Relaxed surfaces of Rb2PtTeO5 (Cmcm)

Miller indices refer to the conventional cell with roughly a = 6.0 Å, b = 12.1 Å, c = 7.8 Å. A slab's termination, or an adsorbate's site, needn't be the most stable one. Unless it was free, the lattice is the bulk crystal's, which may come from another functional.

A (010) slab (20 O, 4 Pt, 8 Rb and 4 Te atoms), relaxed in r2SCAN:
36
Lattice="6.0621 0 0 0 7.7713 0 0 0 27.4462" pbc="T T F"
Rb 0 5.828 8.126
Rb 0 1.943 8.334
O 1.555 4.039 9.435
O 4.507 4.039 9.435
O 1.555 7.618 9.435
O 4.507 7.618 9.435
O 3.031 1.943 10.349
Te 3.031 0 10.685
Te 3.031 3.886 10.685
Pt 0 3.902 10.753
Pt 0 7.755 10.753
O 3.031 5.828 11.033
O 1.604 0.141 12.009
O 4.458 0.141 12.009
O 1.604 3.745 12.009
O 4.458 3.745 12.009
Rb 0 5.828 13.423
Rb 0 1.943 13.511
Rb 3.031 5.828 13.935
Rb 3.031 1.943 14.023
O 1.427 4.027 15.437
O 4.635 4.027 15.437
O 1.427 7.63 15.437
O 4.635 7.63 15.437
O 0 1.943 16.414
Pt 3.031 0.017 16.693
Pt 3.031 3.869 16.693
Te 0 0 16.761
Te 0 3.885 16.761
O 0 5.828 17.097
O 1.476 0.153 18.011
O 4.586 0.153 18.011
O 1.476 3.732 18.011
O 4.586 3.732 18.011
Rb 3.031 5.828 19.112
Rb 3.031 1.943 19.32

A (001) slab (40 O, 8 Pt, 16 Rb and 8 Te atoms), relaxed in r2SCAN with the first 30 atoms held:
72
Lattice="6.7375 0 0 1.2831 10.828 0 0 0 31.4426" pbc="T T F"
O 0.438 1.998 13.634
O 5.876 4.577 13.634
O 4.449 7.412 13.634
O 3.149 9.991 13.634
Pt 0 0 13.778
Te 5.374 2.707 13.778
Pt 4.01 5.414 13.778
Te 2.647 8.121 13.778
O 4.871 0.837 13.923
O 3.572 3.416 13.923
O 2.144 6.251 13.923
O 7.582 8.83 13.923
Rb 2.368 1.193 15.721
O 5.673 2.858 15.721
Rb 1.541 4.17 15.721
Rb 6.378 6.607 15.721
O 2.945 8.272 15.721
Rb 5.552 9.584 15.721
O 4.871 0.837 17.519
O 3.572 3.416 17.519
O 2.144 6.251 17.519
O 7.582 8.83 17.519
Pt 0 0 17.664
Te 5.374 2.707 17.664
Pt 4.01 5.414 17.664
Te 2.647 8.121 17.664
O 0.438 1.998 17.809
O 5.876 4.577 17.809
O 4.449 7.412 17.809
O 3.149 9.991 17.809
Rb 2.806 0.259 7.826
O 3.168 8.495 8.023
Rb 6.624 7.047 8.058
O 3.778 3.5 9.405
O 5.04 0.952 9.453
O 2.317 6.33 9.629
Pt 4.164 5.489 9.747
O 7.717 8.942 9.729
Pt 0.119 0.087 9.83
Te 2.819 8.218 9.818
O 6.013 4.627 9.925
O 0.53 2.087 9.968
Te 5.462 2.77 9.982
O 4.594 7.425 10.148
O 3.214 10.107 10.243
Rb 1.84 4.334 11.532
Rb 5.719 9.669 11.67
O 4.996 2.551 11.789
O 2.385 7.948 11.842
Rb 2.443 1.273 11.944
Rb 6.556 6.681 11.918
Rb 2.546 1.267 19.525
Rb 6.453 6.687 19.499
O 5.112 2.534 19.6
O 2.269 7.965 19.653
Rb 1.709 4.255 19.773
Rb 5.85 9.748 19.911
O 5.942 4.693 21.2
O 0.584 2.011 21.295
O 4.54 7.501 21.475
Te 2.735 8.184 21.46
O 3.286 10.041 21.517
Te 5.546 2.804 21.624
Pt 4.129 5.501 21.613
Pt 0.153 0.075 21.696
O 3.707 3.528 21.713
O 5.044 0.916 21.814
O 2.313 6.366 21.989
O 7.789 8.914 22.038
Rb 2.613 1.633 23.385
O 5.895 3.081 23.419
Rb 6.816 5.673 23.617

A (001) slab (60 O, 12 Pt, 24 Rb and 12 Te atoms), relaxed in r2SCAN with the first 30 atoms held:
108
Lattice="6.7375 0 0 1.2831 10.828 0 0 0 39.2139" pbc="T T F"
O 4.871 0.837 17.519
O 3.572 3.416 17.519
O 2.144 6.251 17.519
O 7.582 8.83 17.519
Pt 0 0 17.664
Te 5.374 2.707 17.664
Pt 4.01 5.414 17.664
Te 2.647 8.121 17.664
O 0.438 1.998 17.809
O 5.876 4.577 17.809
O 4.449 7.412 17.809
O 3.149 9.991 17.809
Rb 2.469 1.244 19.607
O 5.075 2.556 19.607
Rb 1.643 4.221 19.607
Rb 6.479 6.658 19.607
O 2.348 7.97 19.607
Rb 5.653 9.635 19.607
O 0.438 1.998 21.405
O 5.876 4.577 21.405
O 4.449 7.412 21.405
O 3.149 9.991 21.405
Pt 0 0 21.55
Te 5.374 2.707 21.55
Pt 4.01 5.414 21.55
Te 2.647 8.121 21.55
O 4.871 0.837 21.695
O 3.572 3.416 21.695
O 2.144 6.251 21.695
O 7.582 8.83 21.695
Rb 2.936 0.55 7.852
Rb 6.398 7.438 7.915
O 3.609 8.64 8.002
O 3.976 3.579 9.318
O 5.235 1.041 9.369
O 2.53 6.438 9.484
O 1.208 9.032 9.535
Pt 4.351 5.566 9.717
Te 3.029 8.307 9.731
Pt 0.307 0.172 9.771
O 0.683 2.165 10.016
Te 5.608 2.832 10.014
O 6.171 4.678 9.999
O 4.761 7.486 10.204
O 3.384 10.188 10.234
Rb 1.998 4.409 11.385
Rb 5.924 9.759 11.544
O 5.06 2.56 11.78
O 2.47 8.017 11.784
Rb 2.514 1.309 12.039
Rb 6.642 6.697 11.982
O 0.451 2.02 13.647
O 5.916 4.576 13.628
O 4.511 7.42 13.674
Te 2.703 8.145 13.707
O 3.179 10.033 13.688
Pt 0.027 0.014 13.785
Te 5.41 2.729 13.835
Pt 4.054 5.435 13.765
O 4.891 0.866 13.889
O 3.609 3.429 13.881
O 2.197 6.264 13.866
O 7.622 8.851 13.873
Rb 1.588 4.199 15.648
O 5.688 2.872 15.731
O 2.923 8.256 15.716
Rb 5.548 9.578 15.653
Rb 2.368 1.193 15.784
Rb 6.423 6.629 15.757
Rb 6.378 6.607 23.43
Rb 2.412 1.215 23.457
O 5.65 2.842 23.498
O 2.961 8.286 23.483
Rb 1.538 4.164 23.561
Rb 5.598 9.613 23.566
O 4.924 0.85 25.347
O 3.612 3.437 25.341
O 2.164 6.28 25.325
O 7.62 8.843 25.333
Pt 0.043 0.021 25.449
Pt 4.037 5.428 25.429
Te 2.683 8.143 25.379
O 0.501 2.006 25.54
Te 5.43 2.731 25.507
O 5.906 4.619 25.526
O 4.462 7.434 25.567
O 3.188 9.99 25.586
Rb 2.631 1.283 27.232
Rb 6.524 6.723 27.175
O 5.197 2.603 27.43
O 2.333 7.974 27.434
Rb 1.914 4.345 27.67
Rb 6.009 9.823 27.829
O 0.75 2.072 29.01
O 6.111 4.774 28.98
O 4.694 7.579 29.198
Te 2.881 8.246 29.2
O 3.444 10.092 29.215
Pt 4.318 5.586 29.443
Pt 0.34 0.152 29.497
Te 5.756 2.893 29.483
O 5.257 1.024 29.73
O 3.936 3.618 29.679
O 2.508 6.455 29.845
O 1.248 8.993 29.896
O 6.337 3.226 31.212
Rb 2.388 2.024 31.299
Rb 6.946 5.964 31.362

A (101) slab (50 O, 10 Pt, 20 Rb and 10 Te atoms), relaxed in r2SCAN with the first 22 atoms held:
90
Lattice="9.8561 0 0 0 12.0344 0 0 0 27.8496" pbc="T T F"
Te 4.263 0 12.73
Pt 9.191 0 12.73
Pt 4.263 6.017 12.73
Te 9.191 6.017 12.73
O 8.189 7.307 13.779
O 3.261 10.744 13.779
O 8.101 1.29 13.892
Rb 0.867 2.651 13.925
Rb 5.795 3.366 13.925
O 3.173 4.727 13.892
O 0.867 6.352 13.925
Rb 5.795 8.782 13.925
Rb 0.867 9.27 13.925
O 5.795 11.7 13.925
O 3.489 1.29 13.958
O 8.417 4.727 13.958
O 3.401 7.307 14.07
O 8.329 10.744 14.07
Pt 2.399 0 15.12
Te 7.327 0 15.12
Te 2.399 6.017 15.12
Pt 7.327 6.017 15.12
Rb 4.778 8.485 7.9
Rb 9.706 9.566 7.9
Rb 7.885 2.055 8.094
Rb 2.957 3.962 8.094
O 0.224 7.001 8.472
O 5.152 11.05 8.472
Pt 3.527 0.195 8.636
O 5.025 1.557 8.625
O 0.097 4.461 8.625
Pt 8.455 5.822 8.636
O 2.009 1.371 9.112
O 6.937 4.646 9.112
O 4.5 6.075 9.114
O 7.061 7.202 9.129
O 2.133 10.85 9.129
O 9.428 11.977 9.114
Pt 5.395 0.188 10.068
Pt 0.467 5.83 10.068
Te 1.032 0.053 10.253
Te 5.96 5.964 10.253
Rb 2.836 8.792 11.194
Rb 7.764 9.259 11.194
Rb 7.823 2.908 11.365
Rb 2.895 3.11 11.365
O 2.765 0.247 11.493
O 0.228 1.32 11.477
O 5.156 4.697 11.477
O 7.693 5.771 11.493
O 0.226 7.256 11.491
O 5.307 7.292 11.524
O 0.379 10.76 11.524
O 5.154 10.796 11.491
O 5.307 1.326 11.713
O 0.379 4.692 11.713
O 8.887 0.373 16.244
O 6.384 1.288 16.228
O 1.456 4.729 16.228
O 3.959 5.644 16.244
O 6.362 7.266 16.34
O 1.434 10.785 16.34
O 1.703 7.307 16.397
Rb 8.882 8.699 16.45
Rb 3.954 9.353 16.45
O 6.631 10.744 16.397
O 1.634 1.225 16.499
Rb 3.95 2.757 16.494
Rb 8.878 3.26 16.494
O 6.562 4.792 16.499
Te 0.395 0.015 17.486
Te 5.323 6.002 17.486
Pt 5.713 0.007 17.621
Pt 0.785 6.01 17.621
O 4.748 7.457 18.459
O 9.676 10.594 18.459
O 9.854 1.393 18.64
O 4.926 4.625 18.64
O 4.729 1.316 18.922
O 9.657 4.701 18.922
O 9.814 7.335 19.001
O 4.886 10.716 19.001
Rb 7.035 8.9 19.242
Rb 2.107 9.152 19.242
Rb 2.12 2.941 19.274
Rb 7.048 3.077 19.274
Te 4.48 0.017 20.296
Te 9.408 6 20.296
O 7.602 6.12 20.393
O 2.674 11.932 20.393

A (011) slab (40 O, 8 Pt, 16 Rb and 8 Te atoms), relaxed in r2SCAN with the first 30 atoms held:
72
Lattice="6.0621 0 0 0 14.3255 0 0 0 28.5939" pbc="T T F"
O 1.444 14.002 12.087
O 4.618 14.002 12.087
Rb 3.031 4.215 12.532
Rb 0 11.283 12.471
Te 0 0.839 12.665
Pt 3.031 0.839 12.665
Pt 0 8.002 12.665
Te 3.031 8.002 12.665
Rb 3.031 11.788 12.797
Rb 0 4.721 12.859
O 1.444 2.001 13.243
O 4.618 2.001 13.243
O 1.587 9.007 13.486
O 4.475 9.007 13.486
O 3.031 6.667 14.115
O 0 0.066 14.478
O 1.444 12.052 15.108
O 4.618 12.052 15.108
O 1.587 4.732 15.351
O 4.475 4.732 15.351
Rb 3.031 2.012 15.735
Rb 0 9.27 15.797
Pt 0 5.894 15.929
Te 3.031 5.894 15.929
Te 0 13.057 15.929
Pt 3.031 13.057 15.929
Rb 0 2.518 16.061
Rb 3.031 9.776 16.123
O 1.587 7.056 16.507
O 4.475 7.056 16.507
Rb 3.031 3.9 6.749
O 0 4.142 7.865
O 1.49 1.887 8.646
O 4.572 1.887 8.646
O 1.577 9.045 8.64
O 4.485 9.045 8.64
Rb 0 13.795 8.92
Pt 0 10.227 9.113
Te 0 2.988 9.333
Rb 0 6.553 9.384
Te 3.031 10.027 9.427
Pt 3.031 2.904 9.535
O 1.62 11.384 9.59
O 4.442 11.384 9.59
Rb 3.031 14.092 9.753
O 1.425 3.911 10.299
O 4.637 3.911 10.299
O 0 1.534 10.859
O 3.031 9.509 11.217
O 1.582 7.077 11.793
O 4.48 7.077 11.793
O 1.449 13.981 16.801
O 4.613 13.981 16.801
O 0 11.549 17.377
O 3.031 5.199 17.735
O 1.606 2.822 18.294
O 4.456 2.822 18.294
Rb 0 6.967 18.841
O 1.411 9.674 19.004
O 4.651 9.674 19.004
Pt 0 3.829 19.059
Rb 3.031 0.18 19.21
Te 0 11.031 19.167
Te 3.031 3.745 19.26
Pt 3.031 10.832 19.481
Rb 3.031 7.263 19.674
O 1.541 4.846 19.948
O 4.521 4.846 19.948
O 1.454 12.013 19.953
O 4.608 12.013 19.953
O 3.031 2.591 20.729
Rb 0 2.833 21.844

A (111) slab (30 O, 6 Pt, 12 Rb and 6 Te atoms), relaxed in r2SCAN with the first 18 atoms held:
54
Lattice="6.7375 0 0 2.7272 9.4713 0 0 0 28.6576" pbc="T T F"
O 5.673 6.337 12.392
O 5.876 3.641 12.61
O 7.176 8.542 12.88
Rb 6.479 0.977 13.289
Pt 4.01 3.282 13.379
Te 5.374 8.017 13.379
Rb 8.279 5.587 13.469
O 3.572 7.493 13.879
O 2.144 2.922 14.149
O 2.348 0.226 14.366
O 4.449 2.021 14.936
O 5.876 7.067 14.997
Rb 6.378 4.194 15.468
Te 2.647 1.734 15.6
Pt 4.01 6.47 15.6
Rb 8.38 8.746 15.732
O 2.144 5.873 16.204
O 0.845 1.448 16.265
Rb 2.187 0.413 7.2
O 4.44 2.166 7.345
Rb 3.374 4.728 7.719
O 8.086 6.852 7.793
O 7.013 1.839 8.459
Pt 6.87 6.199 8.932
Te 5.247 1.759 8.953
O 3.545 0.868 9.447
O 5.005 6.028 9.693
O 4.859 3.379 9.872
O 5.757 0.649 10.519
O 7.124 5.003 10.476
Rb 2.736 7.51 10.66
Rb 1.717 2.471 10.883
Pt 3.985 0.002 11.137
Te 5.326 4.85 11.212
O 4.859 8.925 11.768
O 3.548 4.58 11.864
O 2.953 3.246 16.836
O 3.163 0.575 17.061
O 4.471 5.433 17.316
Te 2.684 4.916 17.779
Rb 6.431 7.324 17.848
Pt 1.309 0.259 17.875
Rb 5.388 2.444 18.104
O 7.595 4.433 18.27
O 8.952 9.385 18.698
O 2.387 6.609 18.765
O 4.463 8.543 19.352
O 3.025 4.016 19.465
Pt 1.105 3.647 20.065
Te 2.502 8.023 20.063
O 7.401 8.014 20.448
Rb 3.4 0.96 20.531
Rb 5.469 5.916 20.806
O 6.564 3.111 21.199

A (101) slab (50 O, 10 Pt, 20 Rb and 10 Te atoms), relaxed in r2SCAN with the first 22 atoms held:
90
Lattice="9.8561 0 0 0 12.0344 0 0 0 27.8496" pbc="T T F"
Te 1.199 0 12.73
Pt 6.128 0 12.73
Pt 1.199 6.017 12.73
Te 6.128 6.017 12.73
O 0.197 1.29 13.779
O 5.125 4.727 13.779
O 2.731 0.335 13.925
Rb 7.659 2.765 13.925
Rb 2.731 3.253 13.925
O 7.659 5.683 13.925
O 0.109 7.307 13.892
Rb 2.731 8.668 13.925
Rb 7.659 9.383 13.925
O 5.037 10.744 13.892
O 5.354 7.307 13.958
O 0.425 10.744 13.958
O 5.266 1.29 14.07
O 0.338 4.727 14.07
Te 4.263 0 15.12
Pt 9.191 0 15.12
Pt 4.263 6.017 15.12
Te 9.191 6.017 15.12
O 0.486 6.289 6.947
Te 8.606 6.32 7.494
Rb 1.573 3.685 7.96
Rb 1.582 8.785 8.229
O 2.38 0.911 8.348
Rb 6.106 10.011 8.272
Rb 6.345 3.217 8.709
Pt 0.586 0.402 8.775
O 8.594 4.898 8.767
O 8.647 7.539 8.955
O 8.938 11.132 9.046
O 3.485 7.164 9.066
O 6.505 0.488 9.163
O 3.598 10.526 9.218
O 9.027 1.544 9.434
O 3.774 4.429 9.464
Pt 2.564 11.807 10.052
Pt 7.756 6.138 10.238
Te 7.893 0.159 10.343
Te 3.205 5.934 10.39
Rb 4.49 2.408 11.319
O 1.991 7.199 11.334
Rb 9.594 8.907 11.278
O 6.984 10.792 11.333
O 1.915 1.224 11.412
Rb 9.601 3.378 11.397
O 6.877 4.775 11.428
Rb 4.688 9.182 11.355
O 4.611 6.386 11.541
O 2.187 4.732 11.576
O 9.487 11.751 11.563
O 7.202 1.364 11.672
O 7.087 7.343 11.681
O 2.207 10.69 11.723
O 3.256 10.69 16.127
O 8.116 1.364 16.178
O 8.232 7.343 16.168
O 3.276 4.732 16.274
O 0.852 6.386 16.309
O 5.832 11.751 16.287
O 3.548 1.224 16.437
O 8.442 4.775 16.422
Rb 0.973 2.408 16.53
Rb 5.718 3.378 16.452
O 3.472 7.199 16.515
Rb 0.775 9.182 16.494
O 8.334 10.792 16.516
Rb 5.725 8.907 16.571
Te 7.425 0.159 17.506
Te 2.258 5.934 17.46
Pt 7.563 6.138 17.612
Pt 2.899 11.807 17.798
O 6.291 1.544 18.415
O 1.688 4.429 18.386
O 1.865 10.526 18.632
O 8.813 0.488 18.686
O 1.977 7.164 18.784
O 6.381 11.132 18.804
O 6.672 7.539 18.894
Pt 4.876 0.402 19.075
Rb 8.974 3.217 19.141
O 6.725 4.898 19.083
O 3.083 0.911 19.502
Rb 3.881 8.785 19.621
Rb 9.212 10.011 19.577
Rb 3.89 3.685 19.889
Te 6.713 6.32 20.356
O 4.976 6.289 20.903

A (101) slab (80 O, 16 Pt, 32 Rb and 16 Te atoms), relaxed in r2SCAN with the first 24 atoms held:
144
Lattice="9.8561 0 0 0 12.0344 0 0 0 35.0193" pbc="T T F"
O 3.489 1.29 16.348
Rb 0.867 2.651 16.315
Rb 5.795 3.366 16.315
O 8.417 4.727 16.348
O 0.867 6.352 16.315
Rb 5.795 8.782 16.315
Rb 0.867 9.27 16.315
O 5.795 11.7 16.315
O 3.401 7.307 16.46
O 8.329 10.744 16.46
Pt 2.399 0 17.51
Te 7.327 0 17.51
Te 2.399 6.017 17.51
Pt 7.327 6.017 17.51
O 6.325 1.29 18.559
O 1.397 4.727 18.559
O 8.859 0.335 18.705
Rb 3.931 2.765 18.705
Rb 8.859 3.253 18.705
O 3.931 5.683 18.705
O 6.237 7.307 18.672
Rb 8.859 8.668 18.705
Rb 3.931 9.383 18.705
O 1.309 10.744 18.672
O 0.501 6.219 7.002
Te 8.612 6.262 7.524
Rb 1.542 3.626 8.11
Rb 1.645 8.647 8.218
Rb 6.023 10.163 8.167
O 2.256 0.841 8.308
Rb 6.316 3.269 8.72
Pt 0.461 0.339 8.751
O 8.588 4.864 8.821
O 8.628 7.501 8.963
O 3.621 7.154 9.139
O 8.783 11.112 9.073
O 3.514 10.486 9.191
O 6.384 0.547 9.273
O 8.949 1.52 9.447
O 3.821 4.408 9.511
Pt 2.455 11.754 10.019
Pt 7.733 6.118 10.272
Te 7.812 0.166 10.396
Te 3.239 5.913 10.432
Rb 4.448 2.217 11.215
Rb 9.587 8.912 11.173
O 1.933 7.168 11.265
Rb 4.714 9.144 11.261
O 1.817 1.186 11.36
Rb 9.557 3.353 11.38
O 6.925 10.795 11.381
O 2.111 4.709 11.514
O 6.855 4.764 11.467
O 9.415 11.72 11.605
O 4.537 6.348 11.71
O 7.058 7.326 11.71
O 2.135 10.661 11.708
O 7.19 1.369 11.755
Pt 1.112 5.996 12.662
Te 1.147 12.022 12.731
Pt 6.106 -0.001 12.805
Te 6.167 5.994 12.817
O 2.756 0.36 13.832
O 0.213 1.297 13.812
Rb 2.786 3.261 13.839
O 5.161 4.707 13.836
Rb 2.756 8.653 13.793
Rb 7.737 9.345 13.819
Rb 7.724 2.807 13.943
O 7.701 5.651 13.911
O 0.083 7.309 13.875
O 5.005 10.721 13.901
O 5.398 7.291 14.017
O 0.428 10.746 13.993
O 5.266 1.29 14.115
O 0.335 4.722 14.082
Pt 9.193 0.004 15.138
Te 9.218 6.019 15.13
Te 4.246 12.028 15.122
Pt 4.273 6.01 15.151
O 8.182 7.298 16.159
O 3.232 10.748 16.159
O 8.105 1.293 16.293
O 3.16 4.724 16.278
O 1.621 7.311 18.726
O 6.566 10.741 18.742
O 1.544 1.281 18.86
O 6.494 4.731 18.861
Te 0.508 0.002 19.889
Pt 0.533 6.021 19.881
Te 5.48 6.011 19.897
Pt 5.453 12.028 19.868
O 4.46 7.307 20.904
O 9.391 10.739 20.937
O 4.328 1.274 21.002
O 9.298 4.728 21.027
O 9.643 1.292 21.144
O 4.721 4.704 21.118
Rb 2.001 8.824 21.076
O 2.024 11.668 21.108
Rb 6.97 2.636 21.227
Rb 1.989 3.328 21.2
O 6.97 6.377 21.188
O 9.513 7.314 21.207
Rb 6.94 9.278 21.18
O 4.565 10.724 21.183
Pt 3.62 6.016 22.214
Te 3.559 12.011 22.203
Te 8.578 6.004 22.288
Pt 8.614 12.013 22.358
O 5.189 0.331 23.31
O 2.668 1.309 23.31
O 7.591 4.644 23.311
O 2.536 7.386 23.264
O 0.311 5.703 23.415
O 7.615 10.726 23.505
O 2.801 4.777 23.639
Rb 0.169 9.371 23.639
O 2.871 10.782 23.552
O 7.909 7.204 23.659
O 7.793 1.151 23.754
Rb 0.139 2.895 23.847
Rb 5.012 3.127 23.758
Rb 5.278 8.235 23.805
Te 1.913 6.184 24.623
Te 6.487 11.93 24.588
Pt 1.993 0.1 24.747
Pt 7.271 5.737 25
O 5.905 10.425 25.508
O 0.777 7.537 25.572
O 3.342 6.564 25.746
O 6.211 4.468 25.828
O 6.105 1.136 25.881
O 0.943 5.095 25.947
O 1.098 1.484 26.057
O 1.138 10.881 26.198
Pt 9.265 6.356 26.268
Rb 3.41 9.286 26.3
O 7.47 6.858 26.711
Rb 8.081 2.63 26.801
Rb 3.703 4.146 26.852
Rb 8.184 9.643 26.909
Te 1.114 0.245 27.495
O 9.225 0.202 28.017

A (101) slab (80 O, 16 Pt, 32 Rb and 16 Te atoms), relaxed in r2SCAN with the first 24 atoms held:
144
Lattice="9.8561 0 0 0 12.0344 0 0 0 35.0193" pbc="T T F"
O 3.489 1.29 16.348
Rb 0.867 2.651 16.315
Rb 5.795 3.366 16.315
O 8.417 4.727 16.348
O 0.867 6.352 16.315
Rb 5.795 8.782 16.315
Rb 0.867 9.27 16.315
O 5.795 11.7 16.315
O 3.401 7.307 16.46
O 8.329 10.744 16.46
Pt 2.399 0 17.51
Te 7.327 0 17.51
Te 2.399 6.017 17.51
Pt 7.327 6.017 17.51
O 6.325 1.29 18.559
O 1.397 4.727 18.559
O 8.859 0.335 18.705
Rb 3.931 2.765 18.705
Rb 8.859 3.253 18.705
O 3.931 5.683 18.705
O 6.237 7.307 18.672
Rb 8.859 8.668 18.705
Rb 3.931 9.383 18.705
O 1.309 10.744 18.672
O 0.492 6.198 6.978
Te 8.612 6.245 7.529
Rb 1.539 3.611 8.103
Rb 5.954 10.276 8.065
Rb 1.633 8.646 8.177
O 2.236 0.845 8.313
Pt 0.438 0.329 8.732
Rb 6.32 3.278 8.728
O 8.604 4.851 8.832
O 8.654 7.482 8.968
O 3.587 7.136 9.126
O 3.477 10.473 9.146
O 8.751 11.104 9.068
O 6.357 0.561 9.295
O 8.927 1.52 9.436
O 3.818 4.397 9.52
Pt 2.446 11.75 10.013
Pt 7.751 6.109 10.278
Te 7.805 0.167 10.391
Te 3.234 5.904 10.432
Rb 4.441 2.188 11.193
Rb 9.595 8.923 11.15
Rb 4.716 9.146 11.202
O 1.936 7.163 11.279
O 1.813 1.191 11.37
Rb 9.569 3.333 11.371
O 6.922 10.8 11.392
O 2.111 4.705 11.525
O 6.864 4.761 11.475
O 9.413 11.718 11.604
O 4.548 6.354 11.691
O 7.068 7.324 11.71
O 2.136 10.658 11.711
O 7.192 1.365 11.765
Pt 1.114 5.993 12.669
Te 1.145 12.018 12.724
Pt 6.111 0.001 12.811
Te 6.167 5.997 12.812
O 2.755 0.355 13.839
O 0.21 1.291 13.817
Rb 2.791 3.249 13.832
O 5.155 4.712 13.832
Rb 2.767 8.668 13.775
Rb 7.739 9.338 13.806
Rb 7.726 2.815 13.938
O 7.695 5.658 13.922
O 0.084 7.308 13.877
O 5.009 10.722 13.903
O 5.393 7.292 14.014
O 0.426 10.746 13.996
O 5.267 1.291 14.12
O 0.332 4.721 14.084
Pt 9.193 0.002 15.137
Pt 4.27 6.013 15.147
Te 9.217 6.02 15.131
Te 4.243 12.028 15.121
O 8.184 7.299 16.164
O 3.234 10.748 16.163
O 8.105 1.292 16.292
O 3.159 4.726 16.274
O 1.621 7.31 18.728
O 6.567 10.743 18.745
O 1.542 1.282 18.855
O 6.492 4.73 18.856
Te 0.509 0.003 19.888
Pt 0.533 6.019 19.882
Te 5.483 6.01 19.898
Pt 5.456 12.03 19.872
O 4.459 7.309 20.899
O 9.394 10.738 20.935
O 4.333 1.275 21.006
O 9.3 4.729 21.024
O 9.642 1.291 21.142
O 4.717 4.705 21.117
Rb 2 8.832 21.081
O 2.031 11.675 21.098
Rb 6.959 2.65 21.244
Rb 1.986 3.321 21.213
O 6.971 6.372 21.181
O 9.516 7.308 21.202
Rb 6.935 9.266 21.187
O 4.571 10.729 21.188
Pt 3.615 6.018 22.208
Te 3.559 12.014 22.208
Te 8.581 6.001 22.295
Pt 8.612 12.01 22.351
O 5.178 0.337 23.328
O 2.658 1.307 23.31
O 7.59 4.641 23.308
O 2.534 7.382 23.255
O 0.313 5.701 23.415
O 7.615 10.722 23.494
O 2.862 10.778 23.544
O 2.804 4.783 23.628
O 7.913 7.208 23.65
Rb 0.157 9.35 23.648
O 7.79 1.145 23.74
Rb 5.01 3.129 23.817
Rb 5.285 8.205 23.826
Rb 0.131 2.905 23.869
Te 1.921 6.184 24.628
Te 6.492 11.921 24.587
Pt 1.975 0.091 24.741
Pt 7.28 5.733 25.006
O 5.908 10.414 25.499
O 0.799 7.537 25.584
O 3.369 6.578 25.725
O 6.139 1.119 25.893
O 6.249 4.456 25.873
O 0.975 5.087 25.951
O 1.072 1.464 26.051
O 1.122 10.868 26.187
Pt 9.288 6.346 26.288
Rb 3.406 9.295 26.291
O 7.49 6.862 26.706
Rb 8.093 2.629 26.842
Rb 8.187 9.628 26.916
Rb 3.772 4.259 26.954
Te 1.114 0.228 27.49
O 9.234 0.181 28.041

A (112) slab (40 O, 8 Pt, 16 Rb and 8 Te atoms), relaxed in r2SCAN with the first 28 atoms held:
72
Lattice="6.7375 0 0 -1.2831 13.3281 0 0 0 29.4864" pbc="T T F"
O 1.662 7.741 12.242
O 0.861 10.431 12.524
O 4.871 3.936 12.76
Rb 4.269 6.674 13.007
Rb 0.36 13.297 13.037
O 0.438 2.824 13.201
O 3.165 9.657 13.436
Te 5.374 2.332 13.732
Te 1.364 8.996 13.732
O -0.438 8.335 14.028
O 3.572 1.84 14.264
Rb 2.368 4.695 14.428
Rb 5.196 11.318 14.457
O 5.876 0.728 14.705
O 1.866 7.561 14.94
O 1.065 10.251 15.223
Pt 4.01 0.133 15.311
Pt 0 6.797 15.311
O 5.673 3.343 15.398
O 4.871 6.033 15.681
O 0.861 12.866 15.916
Rb 1.541 2.276 16.164
Rb 4.37 8.899 16.194
O 3.165 11.754 16.358
O 0.438 5.258 16.593
Te 5.374 4.598 16.889
Te 1.364 11.262 16.889
O 3.572 3.937 17.185
Rb 3.371 12.595 7.034
O 2.144 10.132 7.32
O 1.235 3.474 8.432
Pt 1.963 8.749 8.458
Pt 0.152 2.218 9.091
Rb 4.31 4.794 9.06
O 5.053 1.411 9.335
O 4.444 12.026 9.295
O 2.675 7.145 9.545
Rb 0.478 11.539 9.488
O 0.417 8.181 9.551
O 0.48 0.753 10.373
Rb 4.65 9.383 10.473
Te 4.138 13.298 10.632
Te 1.161 6.792 10.689
O 6.145 6.076 10.989
O 2.303 12.788 10.987
Rb 2.736 2.443 11.143
O 1.779 5.109 11.382
O 4.591 11.986 11.974
O 5.124 1.356 12.061
Pt -0.052 4.443 12.079
Pt 2.714 11.219 12.233
O -0.406 10.802 17.493
Rb 2.439 6.834 17.625
Rb 6.285 0.099 17.734
O 1.898 9.644 17.82
O 5.873 3.161 18.073
O 4.979 5.838 18.447
Pt 4.009 2.449 18.51
Pt 0.107 9.111 18.527
O 1.805 12.219 18.572
O 2.202 1.792 19.038
O 5.118 8.526 19.066
O 0.614 7.44 19.525
O 4.426 0.978 19.742
Te 2.658 0.087 19.988
Te 5.71 6.61 20.081
Rb 2.453 4.703 20.2
O -0.435 13.154 20.22
Rb 4.234 11.087 20.301
O -0.113 5.111 20.698
Rb 6.462 2.332 20.851
O 2.046 12.555 21.439
